Relaxed surfaces of Ti3BO (Pnma)

Miller indices refer to the conventional cell with roughly a = 5.7 Å, b = 7.8 Å, c = 5.4 Å. A slab's termination, or an adsorbate's site, needn't be the most stable one. Unless it was free, the lattice is the bulk crystal's, which may come from another functional.

A (101) slab (12 B, 12 O and 36 Ti atoms, net moment 3.4 μB), relaxed in r2SCAN with the first 24 atoms held:
60
Lattice="7.568 0 0 0 7.8213 0 0 0 26.1835" pbc="T T F"
Ti 1.892 0.468 10.972
Ti 4.261 6.708 11.064
Ti 7.091 6.708 11.064
Ti 5.676 4.084 11.235
O 0 0.833 11.679
O 3.784 0.833 11.679
O 0 4.744 11.679
O 3.784 4.744 11.679
Ti 1.892 5.404 12.123
Ti 0.477 2.779 12.294
Ti 3.307 2.779 12.294
Ti 5.676 1.199 12.386
B 5.676 6.839 12.982
B 5.676 3.241 13.333
Ti 0.477 7.818 13.56
Ti 3.307 7.818 13.56
Ti 4.261 5.132 13.683
Ti 7.091 5.132 13.683
B 1.892 1.887 13.91
B 1.892 6.111 14.261
Ti 4.261 2.349 14.949
Ti 7.091 2.349 14.949
Ti 1.892 3.93 14.857
Ti 5.676 7.545 15.12
O 0.106 1.159 7.732
O 3.678 1.159 7.732
Ti 5.676 1.481 7.741
O 3.869 5.333 7.885
O 7.483 5.333 7.885
Ti 1.892 1.694 8.198
Ti 0.357 7.082 8.474
Ti 3.427 7.082 8.474
Ti 5.676 5.38 8.594
B 5.676 3.216 9.229
B 5.676 7.601 9.343
Ti 0.461 4.426 9.609
Ti 3.323 4.426 9.609
Ti 4.191 1.625 9.833
Ti 7.161 1.625 9.833
B 1.892 6.266 10.034
B 1.892 2.648 10.222
O 3.787 0.391 15.565
O 7.565 0.391 15.565
O 0.002 4.298 15.564
O 3.782 4.298 15.564
Ti 1.892 1.022 15.936
Ti 5.676 4.678 16.249
Ti 0.478 6.235 16.195
Ti 3.306 6.235 16.195
B 5.676 2.469 16.949
B 5.676 6.701 17.254
Ti 4.26 0.742 17.542
Ti 7.092 0.742 17.542
Ti 0.432 3.462 17.452
Ti 3.352 3.462 17.452
B 1.892 5.296 17.862
B 1.892 1.843 17.96
Ti 1.892 7.505 18.552
Ti 4.049 5.893 18.677
Ti 7.303 5.893 18.677

A (201) slab (20 B, 20 O and 60 Ti atoms, net moment 11.1 μB), relaxed in r2SCAN with the first 38 atoms held:
100
Lattice="7.568 0 0 0 11.9332 0 0 0 27.1432" pbc="T T F"
Ti 0.477 5.99 11.322
Ti 3.307 5.99 11.322
Ti 4.261 1.909 11.426
Ti 7.091 1.909 11.426
O 0 3.95 11.374
O 3.784 3.95 11.374
Ti 5.676 4.525 11.924
Ti 4.261 8.666 11.87
Ti 7.091 8.666 11.87
B 1.892 9.78 12.097
B 5.676 6.765 12.155
Ti 5.676 11.416 12.442
O 0 0.252 12.647
O 3.784 0.252 12.647
Ti 1.892 1.021 12.852
B 1.892 5.673 13.14
B 5.676 2.657 13.198
Ti 0.477 3.771 13.425
Ti 3.307 3.771 13.425
Ti 1.892 7.912 13.371
O 0 8.487 13.921
O 3.784 8.487 13.921
Ti 0.477 10.528 13.869
Ti 3.307 10.528 13.869
Ti 4.261 6.447 13.973
Ti 7.091 6.447 13.973
Ti 4.261 1.271 14.416
Ti 7.091 1.271 14.416
Ti 5.676 9.063 14.47
B 1.892 2.385 14.643
B 5.676 11.302 14.701
Ti 5.676 4.021 14.989
O 0 4.79 15.194
O 3.784 4.79 15.194
Ti 1.892 5.559 15.399
B 5.676 7.195 15.744
B 1.892 10.21 15.687
Ti 1.892 0.517 15.917
Ti 5.676 3.322 7.416
O 0.093 3.01 7.555
O 3.691 3.01 7.555
Ti 1.892 3.717 7.774
B 1.892 8.65 8.077
B 5.676 5.424 8.257
Ti 0.522 6.652 8.363
Ti 3.262 6.652 8.363
Ti 1.892 10.824 8.447
O 3.812 11.332 8.698
O 7.54 11.332 8.698
Ti 0.384 1.457 8.792
Ti 3.4 1.457 8.792
Ti 4.203 9.315 8.935
Ti 7.149 9.315 8.935
Ti 4.184 4.144 9.355
Ti 7.168 4.144 9.355
Ti 5.676 11.859 9.416
B 5.676 2.231 9.503
B 1.892 5.2 9.477
Ti 5.676 6.908 9.908
O 0.003 7.641 10.092
O 3.781 7.641 10.092
Ti 1.892 8.474 10.313
B 1.892 1.089 10.539
B 5.676 10.037 10.652
Ti 1.892 3.341 10.823
Ti 0.45 11.142 10.879
Ti 3.334 11.142 10.879
Ti 0.464 8.317 15.948
Ti 3.32 8.317 15.948
O 0.013 1.097 16.486
O 3.771 1.097 16.486
Ti 0.479 3.144 16.456
Ti 3.305 3.144 16.456
Ti 4.27 10.988 16.526
Ti 7.082 10.988 16.526
Ti 5.676 1.683 16.979
Ti 4.24 5.839 16.96
Ti 7.112 5.839 16.96
B 1.892 6.958 17.182
B 5.676 3.934 17.278
Ti 5.676 8.498 17.524
O 3.789 9.33 17.732
O 7.563 9.33 17.732
Ti 1.892 10.009 17.89
B 1.892 2.878 18.441
Ti 1.892 5.146 18.418
B 5.676 11.732 18.395
Ti 0.441 0.917 18.537
Ti 3.343 0.917 18.537
Ti 0.407 7.661 18.901
Ti 3.377 7.661 18.901
Ti 4.177 3.634 18.962
Ti 7.175 3.634 18.962
O 0.041 5.655 19.149
O 3.743 5.655 19.149
Ti 5.676 6.173 19.412
B 1.892 11.469 19.437
Ti 4.295 10.299 19.464
Ti 7.057 10.299 19.464
B 5.676 8.341 19.767

A (111) slab (12 B, 12 O and 36 Ti atoms, net moment 11.3 μB), relaxed in r2SCAN with the first 25 atoms held:
60
Lattice="7.8213 0 0 3.4618 8.5068 0 0 0 24.9053" pbc="T T F"
Ti 4.575 1.41 10.477
Ti 9.613 4.506 10.643
O 2.629 0.705 10.806
O 6.539 0.705 10.806
Ti 6.927 5.411 10.969
Ti 0.682 0 11.136
Ti 7.2 2.591 11.275
Ti 4.575 3.928 11.769
B 5.036 6.51 11.927
B 8.634 6.35 12.239
Ti 2.263 2.066 12.299
Ti 6.927 7.929 12.262
O 2.629 4.072 12.534
O 6.539 4.072 12.534
Ti 6.152 0.214 12.807
B 4.444 1.793 12.83
Ti 2.994 6.078 12.769
B 8.042 1.633 13.142
Ti 8.504 4.215 13.299
Ti 5.879 5.552 13.793
Ti 4.575 8.143 13.933
Ti 6.152 2.732 14.099
O 6.539 7.438 14.262
O 10.45 7.438 14.262
Ti 3.465 3.637 14.425
O 2.392 2.337 7.351
O 5.861 2.481 7.482
Ti 10.331 7.258 7.699
Ti 4.167 1.719 7.784
Ti 2.362 4.145 7.899
Ti 8.057 5.756 8.444
B 8.379 8.225 8.518
Ti 6.781 1.209 8.759
Ti 5.802 3.797 8.877
B 4.125 8.166 8.879
O 6.114 5.817 8.994
O 10.017 5.838 9.08
Ti 1.783 1.868 9.26
B 8 3.613 9.39
Ti 6.373 7.777 9.413
B 3.67 3.427 9.636
Ti 4.179 5.958 9.747
Ti 9.349 7.316 10.37
Ti 8.51 6.73 14.609
Ti 3.745 0.829 14.714
Ti 1.093 2.185 15.322
B 9.468 4.759 15.463
Ti 6.681 0.348 15.687
Ti 3.47 6.224 15.665
B 5.102 4.597 15.796
O 3.065 2.304 16.025
O 6.961 2.315 16.082
Ti 7.356 4.335 16.093
Ti 6.183 6.941 16.241
B 4.583 8.485 16.189
B 8.127 8.4 16.592
Ti 5.037 2.37 16.661
Ti 2.903 4.038 17.161
Ti 8.946 6.344 17.228
Ti 2.748 0.854 17.4

A (301) slab (24 B, 24 O and 72 Ti atoms, net moment 18.2 μB), relaxed in r2SCAN with the first 53 atoms held:
120
Lattice="7.568 0 0 0 16.6668 0 0 0 26.1785" pbc="T T F"
Ti 1.892 9.486 10.996
B 1.892 7.237 11.11
Ti 0.477 12.147 11.088
Ti 3.307 12.147 11.088
Ti 4.261 14.875 11.22
Ti 7.091 14.875 11.22
B 1.892 16.011 11.275
Ti 5.676 1.014 11.366
O 0 1.805 11.451
O 3.784 1.805 11.451
Ti 1.892 2.596 11.536
O 0 10.138 11.451
O 3.784 10.138 11.451
B 5.676 4.266 11.627
Ti 0.477 5.401 11.682
Ti 3.307 5.401 11.682
Ti 4.261 8.13 11.814
Ti 7.091 8.13 11.814
B 5.676 13.039 11.792
Ti 5.676 10.791 11.906
Ti 1.892 14.359 12.819
Ti 0.477 0.354 12.911
Ti 3.307 0.354 12.911
B 1.892 12.111 12.933
Ti 4.261 3.082 13.043
Ti 7.091 3.082 13.043
B 1.892 4.218 13.098
Ti 5.676 5.887 13.189
O 0 6.679 13.274
O 3.784 6.679 13.274
O 0 15.012 13.274
O 3.784 15.012 13.274
Ti 1.892 7.47 13.359
B 5.676 9.14 13.451
Ti 0.477 10.275 13.505
Ti 3.307 10.275 13.505
B 5.676 1.246 13.615
Ti 4.261 13.003 13.637
Ti 7.091 13.003 13.637
Ti 5.676 15.665 13.729
Ti 1.892 2.566 14.642
Ti 0.477 5.227 14.734
Ti 3.307 5.227 14.734
B 1.892 0.318 14.756
Ti 4.261 7.956 14.866
Ti 7.091 7.956 14.866
B 1.892 9.091 14.921
Ti 5.676 10.761 15.012
O 0 3.219 15.097
O 3.784 3.219 15.097
O 0 11.552 15.097
O 3.784 11.552 15.097
Ti 1.892 12.343 15.182
B 1.892 14.239 7.469
Ti 1.892 16.426 7.479
Ti 0.388 2.349 7.571
Ti 3.396 2.349 7.571
O 3.801 0.333 7.665
O 7.551 0.333 7.665
Ti 0.506 12.362 8.069
Ti 3.278 12.362 8.069
B 5.676 2.985 8.191
Ti 4.193 15.036 8.21
Ti 7.159 15.036 8.21
Ti 5.676 0.863 8.254
B 5.676 11.218 8.265
B 1.892 2.39 9.264
Ti 1.892 4.652 9.262
B 1.892 11.126 9.343
Ti 0.4 7.272 9.404
Ti 3.384 7.272 9.404
Ti 4.233 10.001 9.393
Ti 7.119 10.001 9.393
O 0.009 5.279 9.604
O 3.775 5.279 9.604
Ti 5.676 12.885 9.583
O 0.004 13.59 9.632
O 3.78 13.59 9.632
Ti 1.892 14.447 9.711
B 5.676 8.074 9.803
B 5.676 16.025 9.821
Ti 0.469 0.495 9.856
Ti 3.315 0.495 9.856
Ti 4.242 3.245 9.939
Ti 7.11 3.245 9.939
Ti 5.676 5.822 10.108
B 5.676 14.053 15.356
Ti 0.442 15.131 15.382
Ti 3.342 15.131 15.382
Ti 4.264 1.219 15.458
Ti 7.088 1.219 15.458
Ti 5.676 3.909 15.519
B 5.676 6.163 15.482
Ti 1.892 7.479 16.408
Ti 0.415 10.08 16.512
Ti 3.369 10.08 16.512
B 1.892 13.961 16.538
B 1.892 5.211 16.682
Ti 4.309 12.776 16.67
Ti 7.043 12.776 16.67
Ti 1.892 0.428 16.927
Ti 5.676 15.73 16.871
O 0.028 8.115 17.046
O 3.756 8.115 17.046
O 3.818 16.461 16.984
O 7.534 16.461 16.984
B 5.676 2.296 17.114
Ti 0.406 3.354 17.105
Ti 3.378 3.354 17.105
Ti 5.676 8.65 17.228
B 5.676 10.843 17.241
Ti 4.168 6.075 17.269
Ti 7.184 6.075 17.269
Ti 4.167 1.203 18.39
Ti 7.185 1.203 18.39
B 1.892 2.122 18.391
Ti 5.676 4 18.589
O 3.877 4.72 18.724
O 7.475 4.72 18.724
Ti 1.892 4.389 18.914
